Relaxed crystal structures

Ni4Pt5 (I4/mmm), relaxed in r2SCAN:
{"group": "I4/mmm", "cell": {"a": 8.08, "c": 3.707}, "sites": [["Ni", "8h", 0.3325, 0.3325, 0], ["Pt", "8i", 0.3255, 0, 0], ["Pt", "2a", 0, 0, 0]]}

RuPt8 (P-31m), relaxed in r2SCAN:
{"group": "P-31m", "cell": {"a": 4.822, "c": 6.807}, "sites": [["Ru", "1a", 0, 0, 0], ["Pt", "2c", "1/3", "2/3", 0], ["Pt", "6k", 0.3297, 0, 0.3305]]}

RuPt8 (P4/nmm), relaxed in r2SCAN:
{"group": "P4/nmm", "origin": 2, "cell": {"a": 2.758, "c": 35.684}, "sites": [["Ru", "2c", 0.25, 0.25, 0.0241], ["Pt", "2c", 0.25, 0.25, 0.921], ["Pt", "2c", 0.25, 0.25, 0.1361], ["Pt", "2c", 0.25, 0.25, 0.8076], ["Pt", "2c", 0.25, 0.25, 0.2483], ["Pt", "2c", 0.25, 0.25, 0.6959], ["Pt", "2c", 0.25, 0.25, 0.36], ["Pt", "2c", 0.25, 0.25, 0.584], ["Pt", "2c", 0.25, 0.25, 0.472]]}
